Computed properties of Sc5Ga2C3 (R-3m)

This crystal was derived from Ti5Ga2C3 (R-3m; itself a constructed crystal) by replacing Ti by Sc.

VASP relaxed the cell in PBEsol, with PBE PAW potentials (C, Sc_sv, Ga_d), a 520 eV cutoff, Gaussian smearing of 0.1 eV. A copy was also relaxed with the machine-learned potential MACE-MPA-0.

Computing times, on virtual CPUs of a shared Intel Xeon server
Method | k-points | One run
PBEsol (VASP) | 12×12×12 | 3 min on 12 CPUs
r2SCAN (VASP) | 12×12×12 | 4.5 min on 16 CPUs
MACE-MPA-0 | n/a | under 1 s on 1 CPU
One run is the wall time to compute the 10-atom cell from scratch, at fixed geometry with those k-points, plus any analysis of its bands, orbitals and charges, which differs between methods.

The formation energy's elemental references include diamond-cubic C. The density of states is a broadened average over interpolated bands, and can be 20% or more from the value at the Fermi level itself.

The crystal is trigonal (R-3m). Its primitive cell in JSON:
{"lattice_angstrom": [[3.2663, 0.0, 0.0], [-1.6332, -2.8287, 0.0], [0.0, 1.8858, -17.4359]], "species": ["C", "C", "C", "Sc", "Sc", "Sc", "Sc", "Sc", "Ga", "Ga"], "fractional": [[0.5, 0.0, 0.5], [0.6394, 0.2789, 0.9183], [0.3606, 0.7211, 0.0817], [0.0, 0.0, 0.0], [0.8097, 0.6194, 0.4292], [0.1903, 0.3806, 0.5708], [0.7156, 0.4313, 0.1469], [0.2844, 0.5687, 0.8531], [0.9029, 0.8058, 0.7087], [0.0971, 0.1942, 0.2913]]}

At 0 K, MACE-MPA-0 finds it unstable, with imaginary vibration in a supercell of 40 atoms (down to 31i cm⁻¹).

Formation energy (eV/atom): PBEsol gives −0.495, MACE-MPA-0 gives −0.549
Volume per atom (Å³): PBEsol gives 16.11, MACE-MPA-0 gives 16.18
Bulk modulus (GPa): MACE-MPA-0 gives 80
Density of states at E_F (states/eV per atom): PBEsol gives 0.92

It has no band gap in PBEsol, and the states at the Fermi level are mainly Sc d and Ga p.